Relaxed surfaces of ScHf5N3 (C2/m)

Miller indices refer to the conventional cell with roughly a = 10.0 Å, b = 7.5 Å, c = 8.2 Å, beta = 116.0°. A slab's termination, or an adsorbate's site, needn't be the most stable one. Unless it was free, the lattice is the bulk crystal's, which may come from another functional.

A (001) slab with S added as an adsorbate (Hf20N12SSc4), relaxed in RPBE with the first 18 atoms held:
37
Lattice="6.3105 0 0 -1.7443 6.0647 0 0 0 28.9263" pbc="T T F"
N 3.849 1.853 6.707
Sc -1.143 5.612 7.309
N 0.577 4.317 7.379
Hf -0.708 2.498 7.597
Hf 1.97 6.055 7.597
Hf 2.385 2.956 7.693
N 5.515 0.599 8.721
Hf 0.55 4.337 9.79
Hf 0.996 1.194 9.95
N 2.357 2.977 9.966
Hf 3.694 4.778 9.95
Sc 4.141 1.633 10.192
N -0.815 5.365 11.203
Hf 2.249 3.058 12.213
N 4.071 1.686 12.46
Hf -0.896 3.471 12.46
Hf 0.983 5.966 12.46
Hf 5.892 0.315 12.708
N 0.902 4.072 13.719
Sc 4.003 1.743 14.73
N 5.792 0.391 14.953
Hf 0.842 2.182 14.951
Hf 2.693 4.657 14.959
Hf -0.475 5.1 15.173
N 2.618 2.778 16.18
Hf 5.698 0.471 17.238
Hf 2.55 0.886 17.437
N -0.578 5.182 17.415
Hf 4.394 3.375 17.461
Sc 1.238 3.794 17.634
N 4.32 1.485 18.654
Hf -0.606 5.229 19.59
Hf -0.192 2.141 19.886
Hf 2.464 5.62 19.863
N 1.191 3.838 20.038
Hf 2.952 2.469 20.126
S 4.516 1.324 21.757

A (001) slab with S added as an adsorbate (Hf20N12SSc4), relaxed in RPBE with the first 18 atoms held:
37
Lattice="6.3105 0 0 -1.7443 6.0647 0 0 0 28.9263" pbc="T T F"
N 3.849 1.853 6.707
Sc -1.143 5.612 7.309
N 0.577 4.317 7.379
Hf -0.708 2.498 7.597
Hf 1.97 6.055 7.597
Hf 2.385 2.956 7.693
N 5.515 0.599 8.721
Hf 0.55 4.337 9.79
Hf 0.996 1.194 9.95
N 2.357 2.977 9.966
Hf 3.694 4.778 9.95
Sc 4.141 1.633 10.192
N -0.815 5.365 11.203
Hf 2.249 3.058 12.213
N 4.071 1.686 12.46
Hf -0.896 3.471 12.46
Hf 0.983 5.966 12.46
Hf 5.892 0.315 12.708
N 0.906 4.073 13.719
Sc 4.019 1.753 14.727
Hf 0.853 2.167 14.943
N 5.79 0.395 14.963
Hf 2.684 4.666 14.981
Hf -0.491 5.087 15.167
N 2.609 2.77 16.171
Hf 5.73 0.497 17.258
Hf 2.591 0.838 17.373
Hf 4.343 3.404 17.449
N -0.562 5.179 17.442
Sc 1.177 3.73 17.646
N 4.286 1.456 18.695
Hf -0.562 5.31 19.682
Hf -0.395 2.203 19.928
Hf 2.547 5.47 19.856
N 1.133 3.794 19.961
Hf 2.758 2.294 20.063
S 4.281 3.889 21.321

A (10-1) slab with S added as an adsorbate (Hf30N18SSc6), relaxed in RPBE with the first 33 atoms held:
55
Lattice="7.5915 0 0 0 9.8634 0 0 0 25.7631" pbc="T T F"
Sc 0 8.194 6.322
Hf 0 1.646 6.448
Hf 0 4.942 6.414
N 3.796 4.931 7.731
N 3.796 8.216 7.721
N 0 0.004 7.84
Hf 2.267 -0.001 7.821
Hf 5.324 -0.001 7.821
N 3.796 1.649 7.762
Hf 2.266 3.3 7.799
Hf 5.325 3.3 7.799
N 0 6.57 7.838
Hf 2.272 6.562 7.805
Hf 5.319 6.562 7.805
N 0 3.286 7.865
Sc 0 1.655 9.396
Hf 0 4.934 9.388
Hf 0 8.199 9.362
Hf 3.796 1.634 10.07
Sc 3.796 4.91 10.082
Hf 3.796 8.247 10.067
Hf 1.552 0.019 11.636
Hf 6.039 0.019 11.636
N 0 1.639 11.632
Hf 1.552 3.258 11.627
N 3.796 3.28 11.626
Hf 6.039 3.258 11.627
N 0 4.916 11.623
Hf 1.562 6.57 11.632
N 3.796 6.57 11.632
Hf 6.03 6.57 11.632
N 0 8.224 11.64
N 3.796 9.86 11.637
Hf 3.795 1.645 13.184
Hf 3.802 4.909 13.182
Sc 3.798 8.224 13.19
Sc 7.588 1.623 13.877
Hf 7.569 4.944 13.887
Hf 7.587 8.201 13.88
Hf 2.255 3.289 15.4
Hf 5.309 3.282 15.444
N 7.568 3.288 15.412
Hf 2.26 6.57 15.415
N 7.568 6.557 15.423
N 7.582 9.856 15.425
N 3.788 1.64 15.494
N 3.786 4.925 15.535
Hf 5.303 6.579 15.466
N 3.791 8.205 15.537
Hf 2.271 9.834 15.521
Hf 5.314 9.842 15.451
Hf 0.045 1.631 16.866
Sc 7.574 4.949 16.923
Hf 0.044 8.206 16.892
S 1.341 0.003 18.264

A (10-1) slab with S added as an adsorbate (Hf30N18SSc6), relaxed in RPBE with the first 33 atoms held:
55
Lattice="7.5915 0 0 0 9.8634 0 0 0 25.7631" pbc="T T F"
Sc 0 8.194 6.322
Hf 0 1.646 6.448
Hf 0 4.942 6.414
N 3.796 4.931 7.731
N 3.796 8.216 7.721
N 0 0.004 7.84
Hf 2.267 -0.001 7.821
Hf 5.324 -0.001 7.821
N 3.796 1.649 7.762
Hf 2.266 3.3 7.799
Hf 5.325 3.3 7.799
N 0 6.57 7.838
Hf 2.272 6.562 7.805
Hf 5.319 6.562 7.805
N 0 3.286 7.865
Sc 0 1.655 9.396
Hf 0 4.934 9.388
Hf 0 8.199 9.362
Hf 3.796 1.634 10.07
Sc 3.796 4.91 10.082
Hf 3.796 8.247 10.067
Hf 1.552 0.019 11.636
Hf 6.039 0.019 11.636
N 0 1.639 11.632
Hf 1.552 3.258 11.627
N 3.796 3.28 11.626
Hf 6.039 3.258 11.627
N 0 4.916 11.623
Hf 1.562 6.57 11.632
N 3.796 6.57 11.632
Hf 6.03 6.57 11.632
N 0 8.224 11.64
N 3.796 9.86 11.637
Hf 3.796 1.639 13.186
Hf 3.796 4.908 13.187
Sc 3.796 8.225 13.186
Sc 0 1.629 13.882
Hf 0 4.943 13.884
Hf 0 8.194 13.884
N 0 3.297 15.423
Hf 2.267 3.28 15.432
Hf 5.325 3.28 15.432
N 0 6.548 15.428
Hf 2.272 6.581 15.45
Hf 5.32 6.581 15.45
Hf 2.284 9.839 15.399
Hf 5.308 9.839 15.399
N 0 9.856 15.441
N 3.796 1.645 15.485
N 3.796 4.924 15.541
N 3.796 8.204 15.522
Hf 0 1.59 16.896
Sc 0 4.952 16.918
Hf 0 8.245 16.92
S 0 0.004 18.776

A (10-1) slab with S added as an adsorbate (Hf30N18SSc6), relaxed in RPBE with the first 33 atoms held:
55
Lattice="7.5915 0 0 0 9.8634 0 0 0 25.7631" pbc="T T F"
Sc 0 8.194 6.322
Hf 0 1.646 6.448
Hf 0 4.942 6.414
N 3.796 4.931 7.731
N 3.796 8.216 7.721
N 0 0.004 7.84
Hf 2.267 -0.001 7.821
Hf 5.324 -0.001 7.821
N 3.796 1.649 7.762
Hf 2.266 3.3 7.799
Hf 5.325 3.3 7.799
N 0 6.57 7.838
Hf 2.272 6.562 7.805
Hf 5.319 6.562 7.805
N 0 3.286 7.865
Sc 0 1.655 9.396
Hf 0 4.934 9.388
Hf 0 8.199 9.362
Hf 3.796 1.634 10.07
Sc 3.796 4.91 10.082
Hf 3.796 8.247 10.067
Hf 1.552 0.019 11.636
Hf 6.039 0.019 11.636
N 0 1.639 11.632
Hf 1.552 3.258 11.627
N 3.796 3.28 11.626
Hf 6.039 3.258 11.627
N 0 4.916 11.623
Hf 1.562 6.57 11.632
N 3.796 6.57 11.632
Hf 6.03 6.57 11.632
N 0 8.224 11.64
N 3.796 9.86 11.637
Hf 3.795 1.646 13.185
Hf 3.794 4.907 13.187
Sc 3.8 8.222 13.185
Sc 7.589 1.618 13.882
Hf 0.003 4.947 13.9
Hf 7.576 8.205 13.865
Hf 5.312 3.271 15.425
N 7.567 3.28 15.426
Hf 2.262 6.598 15.404
N 7.572 6.571 15.444
Hf 2.248 9.831 15.412
N 7.562 9.848 15.4
N 3.781 1.619 15.495
Hf 2.262 3.282 15.509
Hf 5.304 6.582 15.452
N 3.786 8.213 15.52
Hf 5.304 9.84 15.468
N 3.786 4.934 15.553
Hf 7.569 8.207 16.843
Hf 0.052 1.647 16.894
Sc 0.021 4.918 16.996
S 1.5 3.251 18.157

A (001) slab with C added as an adsorbate (CHf20N12Sc4), relaxed in RPBE with the first 18 atoms held:
37
Lattice="6.3105 0 0 -1.7443 6.0647 0 0 0 28.9263" pbc="T T F"
N 3.849 1.853 6.707
Sc -1.143 5.612 7.309
N 0.577 4.317 7.379
Hf -0.708 2.498 7.597
Hf 1.97 6.055 7.597
Hf 2.385 2.956 7.693
N 5.515 0.599 8.721
Hf 0.55 4.337 9.79
Hf 0.996 1.194 9.95
N 2.357 2.977 9.966
Hf 3.694 4.778 9.95
Sc 4.141 1.633 10.192
N -0.815 5.365 11.203
Hf 2.249 3.058 12.213
N 4.071 1.686 12.46
Hf -0.896 3.471 12.46
Hf 0.983 5.966 12.46
Hf 5.892 0.315 12.708
N 0.909 4.078 13.719
Sc 4.032 1.776 14.732
Hf 0.871 2.145 14.914
N 5.793 0.392 14.961
Hf 2.662 4.673 15.001
Hf -0.507 5.054 15.174
N 2.613 2.771 16.17
Hf 5.751 0.544 17.222
Hf 2.599 0.819 17.311
N -0.576 5.164 17.448
Hf 4.265 3.426 17.57
Sc 1.113 3.654 17.631
N 4.256 1.347 18.69
Hf -0.544 5.299 19.677
Hf 2.604 5.375 19.749
Hf -0.505 2.236 19.999
N 1.067 3.773 20.008
Hf 2.711 2.272 20.057
C 4.231 3.821 20.115

A (10-1) slab with C added as an adsorbate (CHf30N18Sc6), relaxed in RPBE with the first 33 atoms held:
55
Lattice="7.5915 0 0 0 9.8634 0 0 0 25.7631" pbc="T T F"
Sc 0 8.194 6.322
Hf 0 1.646 6.448
Hf 0 4.942 6.414
N 3.796 4.931 7.731
N 3.796 8.216 7.721
N 0 0.004 7.84
Hf 2.267 -0.001 7.821
Hf 5.324 -0.001 7.821
N 3.796 1.649 7.762
Hf 2.266 3.3 7.799
Hf 5.325 3.3 7.799
N 0 6.57 7.838
Hf 2.272 6.562 7.805
Hf 5.319 6.562 7.805
N 0 3.286 7.865
Sc 0 1.655 9.396
Hf 0 4.934 9.388
Hf 0 8.199 9.362
Hf 3.796 1.634 10.07
Sc 3.796 4.91 10.082
Hf 3.796 8.247 10.067
Hf 1.552 0.019 11.636
Hf 6.039 0.019 11.636
N 0 1.639 11.632
Hf 1.552 3.258 11.627
N 3.796 3.28 11.626
Hf 6.039 3.258 11.627
N 0 4.916 11.623
Hf 1.562 6.57 11.632
N 3.796 6.57 11.632
Hf 6.03 6.57 11.632
N 0 8.224 11.64
N 3.796 9.86 11.637
Hf 3.791 1.651 13.181
Hf 3.786 4.91 13.187
Sc 3.791 8.217 13.192
Sc 0.021 1.645 13.898
Hf 0.008 4.944 13.887
Hf 0.021 8.188 13.9
N 7.527 9.854 15.303
N 0.007 3.284 15.42
Hf 2.27 3.3 15.429
Hf 5.337 3.287 15.415
N 0.004 6.566 15.435
Hf 2.273 6.559 15.448
Hf 5.326 6.563 15.437
N 3.8 1.641 15.493
N 3.808 4.922 15.538
N 3.81 8.193 15.538
Hf 5.334 9.843 15.456
Hf 2.269 9.839 15.605
Sc 0.02 4.942 16.928
Hf 0.029 1.528 16.964
Hf 0.038 8.292 16.992
C 1.329 9.853 17.578

A (10-1) slab with C added as an adsorbate (CHf30N18Sc6), relaxed in RPBE with the first 33 atoms held:
55
Lattice="7.5915 0 0 0 9.8634 0 0 0 25.7631" pbc="T T F"
Sc 0 8.194 6.322
Hf 0 1.646 6.448
Hf 0 4.942 6.414
N 3.796 4.931 7.731
N 3.796 8.216 7.721
N 0 0.004 7.84
Hf 2.267 -0.001 7.821
Hf 5.324 -0.001 7.821
N 3.796 1.649 7.762
Hf 2.266 3.3 7.799
Hf 5.325 3.3 7.799
N 0 6.57 7.838
Hf 2.272 6.562 7.805
Hf 5.319 6.562 7.805
N 0 3.286 7.865
Sc 0 1.655 9.396
Hf 0 4.934 9.388
Hf 0 8.199 9.362
Hf 3.796 1.634 10.07
Sc 3.796 4.91 10.082
Hf 3.796 8.247 10.067
Hf 1.552 0.019 11.636
Hf 6.039 0.019 11.636
N 0 1.639 11.632
Hf 1.552 3.258 11.627
N 3.796 3.28 11.626
Hf 6.039 3.258 11.627
N 0 4.916 11.623
Hf 1.562 6.57 11.632
N 3.796 6.57 11.632
Hf 6.03 6.57 11.632
N 0 8.224 11.64
N 3.796 9.86 11.637
Hf 3.804 1.634 13.18
Hf 3.805 4.917 13.182
Sc 3.801 8.224 13.181
Sc 7.568 1.598 13.899
Hf 7.566 4.957 13.915
Hf 7.577 8.202 13.862
N 0.071 3.278 15.293
Hf 2.267 3.271 15.425
Hf 2.256 6.596 15.416
Hf 5.306 6.607 15.44
Hf 2.252 9.828 15.427
Hf 5.321 9.82 15.446
N 7.584 9.85 15.415
N 3.793 1.62 15.491
N 3.779 4.938 15.539
N 7.573 6.559 15.463
N 3.785 8.213 15.51
Hf 5.327 3.284 15.609
Hf 7.587 8.21 16.848
Hf 7.565 1.74 16.975
Sc 7.571 4.807 17.073
C 6.24 3.239 17.565
